Relaxed surfaces of Ba2PI (R-3m)

Miller indices refer to the conventional cell with roughly a = 4.7 Å, c = 23.8 Å. A slab's termination, or an adsorbate's site, needn't be the most stable one. Unless it was free, the lattice is the bulk crystal's, which may come from another functional.

A (0001) slab (8 Ba, 4 I and 4 P atoms), relaxed in r2SCAN+rVV10:
16
Lattice="4.7278 0 0 0 8.1887 0 0 0 32.2896" pbc="T T F"
I 0 0.067 8.07
Ba 2.364 6.922 10.298
Ba 0 2.64 10.422
P 0 5.446 11.967
P 2.364 1.375 12.078
Ba 2.364 4.135 13.656
Ba 0 8.149 13.697
I 0 2.734 16.124
I 2.364 6.819 16.166
Ba 2.364 1.404 18.593
Ba 0 5.419 18.634
P 0 8.178 20.212
P 2.364 4.108 20.323
Ba 2.364 6.914 21.867
Ba 0 2.631 21.991
I 2.364 1.298 24.219

A (0001) slab (4 Ba, 2 I and 2 P atoms), relaxed in r2SCAN+rVV10 with the first 3 atoms held:
8
Lattice="4.7278 0 0 -2.3639 4.0944 0 0 0 29.8237" pbc="T T F"
P 2.364 1.365 12.022
Ba 0 0 13.679
I 0 2.73 16.145
I 0 0 8.026
Ba 0 2.73 10.045
Ba 2.364 1.365 18.469
P 0 0 20.246
Ba 0 2.73 21.799

A (10-14) slab (10 Ba, 5 I and 5 P atoms), relaxed in r2SCAN+rVV10:
20
Lattice="4.7278 0 0 0 9.8883 0 0 0 29.9023" pbc="T T F"
I 2.364 2.668 8.044
Ba 0 5.529 8.017
P 2.364 7.513 8.268
Ba 0 9.682 8.351
Ba 2.364 7.761 11.372
P 0 0.02 11.522
I 0 4.945 11.541
Ba 2.364 2.143 11.73
Ba 0 0.14 14.713
P 2.364 2.26 14.951
I 2.364 7.205 14.951
Ba 0 4.381 15.19
Ba 2.364 2.377 18.172
P 0 4.501 18.381
I 0 9.465 18.361
Ba 2.364 6.649 18.53
Ba 0 4.728 21.551
P 2.364 6.896 21.634
I 2.364 1.853 21.858
Ba 0 8.881 21.885

A (10-17) slab (24 Ba, 12 I and 12 P atoms), relaxed in r2SCAN+rVV10:
48
Lattice="9.4555 0 0 -2.3639 12.6193 0 0 0 31.8503" pbc="T T F"
I -0.003 7.803 7.908
Ba 2.269 5.279 8.922
Ba 7.187 5.275 8.923
P 4.723 3.249 9.383
P 0.005 3.183 9.483
Ba 2.383 1.222 9.706
Ba 7.072 1.241 9.723
I 7.064 11.207 10.544
I 2.391 11.202 10.56
Ba -0.002 8.551 11.431
Ba 4.73 8.577 11.589
P 2.373 6.442 11.88
P 7.082 6.437 11.88
Ba 4.725 4.331 12.306
Ba 0.003 4.334 12.378
I 2.371 1.661 13.263
I 7.085 1.669 13.274
Ba 2.36 11.642 14.227
Ba 7.096 11.64 14.207
P -0.001 9.527 14.56
P 4.729 9.519 14.589
Ba 2.348 7.419 14.921
Ba 7.107 7.417 14.921
I 4.726 4.759 15.899
I 0.002 4.76 15.951
Ba 2.379 2.101 16.929
Ba 7.076 2.103 16.929
P 9.454 0.001 17.261
P 2.365 12.612 17.291
Ba 0.004 10.497 17.623
Ba 4.723 10.499 17.643
I 2.357 7.859 18.587
I 7.099 7.85 18.576
Ba 0.003 5.188 19.544
Ba 4.725 5.185 19.472
P 2.355 3.077 19.97
P 7.101 3.083 19.971
Ba -0.002 0.943 20.261
Ba 4.73 0.969 20.42
I -0.027 10.937 21.291
I 4.756 10.932 21.307
Ba 2.345 8.298 22.144
Ba 7.111 8.278 22.128
P 4.722 6.336 22.367
P 0.005 6.271 22.468
Ba 2.459 4.241 22.929
Ba 6.996 4.244 22.928
I 4.73 1.717 23.942

A (1 0 -1 10) slab (14 Ba, 7 I and 7 P atoms), relaxed in r2SCAN+rVV10:
28
Lattice="4.7278 0 0 0 15.945 0 0 0 29.9269" pbc="T T F"
Ba 0 9.159 8.04
I 0 15.225 8.676
P 2.364 7.278 8.787
Ba 0 5.322 9.461
Ba 2.364 13.02 10.008
P 0 10.839 10.64
I 2.364 2.953 10.741
Ba 2.364 8.892 11.518
Ba 0 0.459 12.064
I 0 6.418 12.854
P 2.364 14.347 12.862
Ba 0 12.364 13.525
Ba 2.364 3.934 14.26
P 0 1.927 14.963
I 2.364 9.899 14.963
Ba 2.364 15.864 15.666
Ba 0 7.435 16.402
P 2.364 5.452 17.065
I 0 13.381 17.073
Ba 0 3.395 17.862
Ba 2.364 10.907 18.409
I 2.364 0.901 19.186
P 0 8.96 19.287
Ba 2.364 6.779 19.919
Ba 0 14.477 20.466
P 2.364 12.521 21.14
I 0 4.574 21.251
Ba 0 10.639 21.887
